Relaxed structures: Fm-3m Au(110) on I23 Bi12SiO20(110)

6 cells of Au(110) on 1 of Bi12SiO20(110), with [1-10] along [1-1-1]; the film is strained by +0.0% and +0.0% in the plane and +0.1% along its normal. The learned potential PET-MAD placed the film on the substrate, for up to three pairs of terminations. DFT then relaxed up to 6 Å on each side of the interface, with the rest of the substrate held and the rest of the film rigid, and the same atoms of each slab alone.

The strained slab of Fm-3m Au(110) alone (Au48), relaxed in r2SCAN+rVV10:
48
Lattice="8.7209 0 0 -2.907 8.2222 0 0 0 23.04" pbc="T T F"
Au 0.823 1.153 6.531
Au 3.729 1.153 6.53
Au 6.636 1.154 6.531
Au 0.822 5.265 6.532
Au 3.729 5.266 6.533
Au 6.637 5.265 6.534
Au -0.631 3.208 7.785
Au 2.275 3.209 7.784
Au 5.182 3.209 7.784
Au -0.632 7.321 7.787
Au 2.275 7.321 7.785
Au 5.182 7.321 7.785
Au 0.819 1.154 9.359
Au 3.726 1.155 9.359
Au 6.633 1.154 9.359
Au 0.819 5.264 9.36
Au 3.726 5.265 9.36
Au 6.633 5.265 9.361
Au -0.636 3.209 10.756
Au 2.271 3.209 10.755
Au 5.178 3.209 10.756
Au -0.635 7.321 10.756
Au 2.271 7.321 10.755
Au 5.178 7.321 10.756
Au 0.817 1.154 12.267
Au 3.724 1.154 12.267
Au 6.63 1.154 12.267
Au 0.817 5.265 12.267
Au 3.724 5.265 12.267
Au 6.63 5.265 12.267
Au -0.634 3.207 13.681
Au 2.273 3.207 13.681
Au 5.18 3.207 13.681
Au -0.634 7.318 13.681
Au 2.273 7.318 13.681
Au 5.18 7.318 13.681
Au 0.82 1.149 15.265
Au 3.727 1.149 15.265
Au 6.634 1.149 15.265
Au 0.82 5.26 15.265
Au 3.727 5.26 15.265
Au 6.634 5.26 15.265
Au -0.632 3.205 16.524
Au 2.275 3.205 16.524
Au 5.182 3.205 16.524
Au -0.632 7.316 16.524
Au 2.275 7.316 16.524
Au 5.182 7.316 16.524
